Relaxed structures from a DFT study of the etch step (*Si)GeCl3 + H(g) → *Si• + GeHCl3(g) (H• breaking the last Ge-Si back bond, from the Ge side) on Si(111), with one H on each top Si atom

They can include metastable forms and reference structures, such as a clean host or a free molecule. Learned potentials proposed many of the starting structures, and made any amorphous part.

A slab (Cl3GeH18Si54, net moment 1 μB), relaxed in r2SCAN+rVV10 with the first 27 atoms held:
76
Lattice="11.531 0 0 -5.7655 9.9861 0 0 0 27.5" pbc="T T F"
H 1.922 1.11 6
H 5.765 1.11 6
H 9.609 1.11 6
H 0 4.438 6
H 3.844 4.438 6
H 7.687 4.438 6
H -1.922 7.767 6
H 1.922 7.767 6
H 5.766 7.767 6
Si 1.922 1.11 7.496
Si 5.765 1.11 7.496
Si 9.609 1.11 7.496
Si 0 4.438 7.496
Si 3.844 4.438 7.496
Si 7.687 4.438 7.496
Si -1.922 7.767 7.496
Si 1.922 7.767 7.496
Si 5.766 7.767 7.496
Si 0 0 8.28
Si 3.844 0 8.28
Si 7.687 0 8.28
Si -1.922 3.329 8.28
Si 1.922 3.329 8.28
Si 5.766 3.329 8.28
Si -3.844 6.657 8.28
Si 0 6.657 8.28
Si 3.844 6.657 8.28
Si 3.844 0.003 10.624
Si 7.691 0.002 10.629
Si 11.528 0.002 10.629
Si 1.921 3.328 10.635
Si 5.767 3.328 10.636
Si 9.61 3.325 10.629
Si 0.003 6.656 10.624
Si 3.844 6.659 10.635
Si 7.685 6.656 10.624
Si 0 2.218 11.426
Si 3.845 2.219 11.426
Si 7.689 2.218 11.427
Si -1.92 5.548 11.395
Si 1.923 5.547 11.426
Si 5.766 5.547 11.427
Si -3.842 8.875 11.395
Si 0 8.876 11.395
Si 3.845 8.877 11.426
Si -1.92 5.554 13.734
Si -3.837 8.873 13.733
Si -0.005 8.873 13.734
Si 0.001 2.218 13.78
Si 3.845 2.19 13.789
Si 7.69 2.218 13.782
Si 1.898 5.562 13.788
Si 5.791 5.561 13.789
Si 3.845 8.877 13.781
Si 1.913 1.086 14.536
Si 5.778 1.086 14.537
Si 9.612 1.108 14.545
Si -0.022 4.439 14.536
Si 3.844 4.438 14.475
Si 7.714 4.44 14.537
Si -1.921 7.767 14.509
Si 1.909 7.786 14.536
Si 5.782 7.786 14.536
H 1.913 1.019 16.024
H 5.774 1.02 16.026
H 9.613 1.108 16.039
H -0.076 4.472 16.025
H 7.773 4.477 16.025
H -1.921 7.767 16.003
H 1.851 7.817 16.025
H 5.841 7.818 16.025
Ge 3.853 4.437 16.874
Cl 5.577 3.443 17.709
Cl 3.864 6.415 17.732
Cl 2.151 3.451 17.755
H 4.366 4.537 20.249
